Relaxed surfaces of AlIn2PtPd4 (Pbam)

Miller indices refer to the conventional cell with roughly a = 5.5 Å, b = 10.8 Å, c = 4.2 Å. A slab's termination, or an adsorbate's site, needn't be the most stable one. Unless it was free, the lattice is the bulk crystal's, which may come from another functional.

A (100) slab (4 Al, 8 In, 16 Pd and 4 Pt atoms), relaxed in r2SCAN+rVV10:
32
Lattice="4.1697 0 0 0 10.9439 0 0 0 24.6391" pbc="T T F"
In 2.085 6.946 7.363
Pd 2.085 9.723 7.353
Pd 0 2.334 7.716
Al 0 10.872 8.193
In 2.085 3.781 8.547
Pt 0 5.482 8.571
Pd 0 8.255 8.586
Pd 2.085 1.067 9.1
In 2.085 9.393 10.029
Pd 2.085 6.674 10.14
Pd 0 3.085 10.383
Pt 0 0.089 10.929
Al 0 5.552 11.068
Pd 0 8.172 11.441
In 2.085 1.703 11.716
Pd 2.085 4.43 11.946
Pd 2.085 9.902 12.693
In 2.085 7.175 12.923
Pd 0 2.7 13.199
Al 0 0.08 13.571
Pt 0 5.561 13.71
Pd 0 8.557 14.256
Pd 2.085 1.202 14.499
In 2.085 3.921 14.61
Pd 2.085 6.539 15.539
Pt 0 0.01 16.068
Pd 0 2.783 16.053
In 2.085 9.253 16.092
Al 0 5.4 16.446
Pd 0 7.806 16.923
In 2.085 1.474 17.276
Pd 2.085 4.251 17.286

A (201) slab (10 Al, 20 In, 40 Pd and 10 Pt atoms), relaxed in r2SCAN+rVV10:
80
Lattice="9.9993 0 0 0 10.9439 0 0 0 24.2402" pbc="T T F"
In 8.717 7.067 6.999
In 3.718 9.349 6.999
Pd 1.257 7.967 7.266
Pd 6.257 8.448 7.266
Pd 3.86 6.607 7.388
Pd 8.86 9.808 7.388
Al 6.63 0.033 7.627
In 9.333 1.598 7.598
In 4.334 3.874 7.598
Al 1.631 5.439 7.627
Pt 6.635 5.508 7.735
Pt 1.635 10.908 7.735
Pd 4.263 1.077 7.836
Pd 6.757 2.618 7.769
Pd 1.757 2.854 7.769
Pd 9.263 4.395 7.836
Pd 0.349 6.582 9.537
In 5.343 7.06 9.532
Pd 7.869 8.081 9.51
Pd 2.869 8.334 9.51
In 0.344 9.355 9.532
Pd 5.349 9.834 9.537
Al 3.056 0.002 9.821
Al 8.056 5.47 9.821
Pt 8.073 0.042 9.866
Pt 3.074 5.43 9.866
Pd 0.703 1.147 10.149
In 5.776 1.584 10.125
Pd 3.242 2.597 10.077
Pd 8.242 2.874 10.077
In 0.777 3.888 10.125
Pd 5.703 4.325 10.149
Pd 6.885 6.586 11.809
In 1.855 7.042 11.79
Pd 4.387 8.085 11.842
Pd 9.386 8.331 11.842
In 6.855 9.374 11.79
Pd 1.886 9.83 11.809
Pt 4.566 0 12.12
Al 9.566 0 12.12
Al 4.566 5.472 12.12
Pt 9.566 5.472 12.12
Pd 7.247 1.114 12.431
Pd 9.745 2.613 12.399
Pd 4.746 2.859 12.399
Pd 2.247 4.358 12.431
In 2.278 1.57 12.451
In 7.277 3.902 12.451
Pd 3.43 6.619 14.091
In 8.356 7.056 14.115
In 3.356 9.36 14.115
Pd 8.43 9.797 14.091
Pd 0.891 8.069 14.163
Pd 5.891 8.346 14.163
Al 1.076 5.474 14.42
Pt 6.059 5.514 14.374
Pt 1.059 10.902 14.374
Al 6.076 10.942 14.42
Pd 3.784 1.11 14.703
In 8.789 1.589 14.708
Pd 6.264 2.61 14.731
Pd 1.264 2.862 14.731
In 3.789 3.883 14.708
Pd 8.783 4.362 14.703
Pd 9.869 6.548 16.404
Pd 4.869 9.867 16.404
Pt 7.497 0.036 16.505
Pt 2.498 5.436 16.505
Pd 7.375 8.09 16.471
Pd 2.376 8.326 16.471
Al 7.502 5.505 16.613
In 4.799 7.07 16.642
In 9.799 9.346 16.642
Al 2.502 10.911 16.613
Pd 0.273 1.136 16.852
Pd 5.272 4.336 16.852
Pd 2.876 2.495 16.974
Pd 7.876 2.977 16.974
In 5.415 1.595 17.241
In 0.415 3.877 17.241

A (041) slab (10 Al, 20 In, 40 Pd and 10 Pt atoms), relaxed in r2SCAN+rVV10:
80
Lattice="5.5173 0 0 0 19.9488 0 0 0 23.9441" pbc="T T F"
In 3.696 6.94 7.106
In 4.58 16.915 7.106
Pd 3.785 1.853 7.349
In 0.989 2.144 7.287
Pd 4.491 11.827 7.349
In 1.77 12.118 7.287
Pd 2.345 4.492 7.446
Pd 0.414 14.466 7.446
Al 0.019 9.537 7.451
Pt 2.735 9.514 7.476
Pt 0.024 19.488 7.476
Al 2.74 19.512 7.451
Pd 5.138 4.638 7.583
Pd 0.97 7.176 7.633
Pd 3.138 14.612 7.583
Pd 1.789 17.15 7.633
In 3.718 3.42 9.537
Pd 4.528 8.361 9.503
In 4.558 13.394 9.537
Pd 3.748 18.336 9.503
Pd 2.327 0.96 9.599
Pd 0.431 10.934 9.599
Al 0.005 6.011 9.671
Pt 2.763 6.027 9.701
Al 2.753 15.985 9.671
Pt 5.512 16.002 9.701
Pd 5.122 1.106 9.811
Pd 3.153 11.081 9.811
Pd 0.998 3.617 9.884
In 1.802 8.602 9.857
Pd 1.76 13.592 9.884
In 0.957 18.576 9.857
Pd 4.535 4.878 11.762
In 4.572 9.9 11.816
Pd 3.741 14.852 11.762
In 3.703 19.875 11.816
Pd 0.378 7.42 11.871
Pd 2.381 17.394 11.871
Al 0 2.518 11.972
Pt 2.759 2.518 11.972
Pt 0 12.492 11.972
Al 2.759 12.492 11.972
In 1.814 5.109 12.128
Pd 3.136 7.59 12.073
In 0.945 15.083 12.128
Pd 5.139 17.564 12.073
Pd 0.983 0.157 12.182
Pd 1.776 10.132 12.182
Pd 4.519 1.418 14.06
Pd 0.395 3.929 14.133
In 4.56 6.408 14.088
Pd 3.757 11.392 14.06
Pd 2.364 13.903 14.133
In 3.715 16.382 14.088
Pt 0.005 8.982 14.243
Pt 2.754 18.956 14.243
Pd 3.19 4.075 14.345
Al 2.764 8.999 14.273
Pd 5.086 14.049 14.345
Al 5.512 18.973 14.273
In 1.799 1.615 14.407
Pd 1.769 6.648 14.441
In 0.959 11.59 14.407
Pd 0.99 16.623 14.441
Pd 3.728 7.833 16.311
Pd 4.548 17.808 16.311
Pd 0.379 0.397 16.361
Pd 2.38 10.372 16.361
Pd 3.173 0.543 16.498
Al 2.778 5.472 16.493
Pt 5.494 5.496 16.468
Pd 5.103 10.518 16.498
Al 5.498 15.447 16.493
Pt 2.782 15.47 16.468
Pd 1.733 3.182 16.596
Pd 1.026 13.157 16.596
In 4.529 2.891 16.658
In 3.747 12.866 16.658
In 0.937 8.069 16.838
In 1.822 18.043 16.838

A (010) slab (2 Al, 4 In, 8 Pd and 2 Pt atoms), relaxed in r2SCAN+rVV10:
16
Lattice="4.1697 0 0 0 5.5173 0 0 0 24.9702" pbc="T T F"
Pd 0 3.047 7.46
In 2.085 4.613 8.034
Pd 2.085 1.729 8.692
Pt 0 5.5 9.67
Al 0 2.757 9.842
Pd 2.085 3.794 10.898
In 2.085 0.971 11.294
Pd 0 2.419 12.38
Pd 0 5.178 12.59
In 2.085 3.729 13.676
Pd 2.085 1.036 14.072
Al 0 5.516 15.128
Pt 0 2.741 15.3
Pd 2.085 4.487 16.278
In 2.085 1.855 16.936
Pd 0 0.288 17.51

A (110) slab (6 Al, 12 In, 24 Pd and 6 Pt atoms), relaxed in r2SCAN+rVV10 with the first 16 atoms held:
48
Lattice="4.1697 0 0 0 12.2559 0 0 0 28.2613" pbc="T T F"
In 2.085 1.883 12.097
Pt 0 3.726 12.244
Pt 0 9.854 12.244
In 2.085 5.568 12.392
Pd 0 7.121 13.25
Pd 2.085 11.619 13.311
Pd 0 1.292 13.843
In 2.085 8.876 13.813
Pd 2.085 3.533 14.298
Al 0 4.967 14.707
Al 0 11.095 14.707
Pd 2.085 6.402 15.117
In 2.085 1.058 15.602
Pd 0 8.643 15.572
Pd 2.085 10.572 16.104
Pd 0 2.814 16.165
In 2.085 3.05 7.214
In 2.085 11.801 7.172
Pt 0 1.421 7.607
Pt 0 7.596 7.794
Pd 0 4.399 8.221
Pd 2.085 9.28 8.396
In 2.085 6.216 8.559
Pd 0 11.142 8.815
Pd 2.085 1.056 9.498
Al 0 2.509 9.891
Al 0 8.682 9.907
Pd 2.085 3.965 10.181
Pd 0 6.09 10.532
In 2.085 10.813 10.655
Pd 2.085 8.037 11.211
Pd 0 0.281 11.268
In 2.085 4.376 17.041
Pt 0 0.059 17.133
Pt 0 6.192 17.146
In 2.085 8.043 17.328
Pd 2.085 1.863 18.162
Pd 0 9.625 18.161
Pd 0 3.738 18.817
In 2.085 11.328 18.795
Pd 2.085 6.008 19.229
Al 0 1.282 19.516
Al 0 7.449 19.598
Pd 2.085 8.841 19.96
Pd 0 11.191 20.48
In 2.085 3.636 20.675
Pd 2.085 0.917 20.848
Pd 0 5.39 20.979
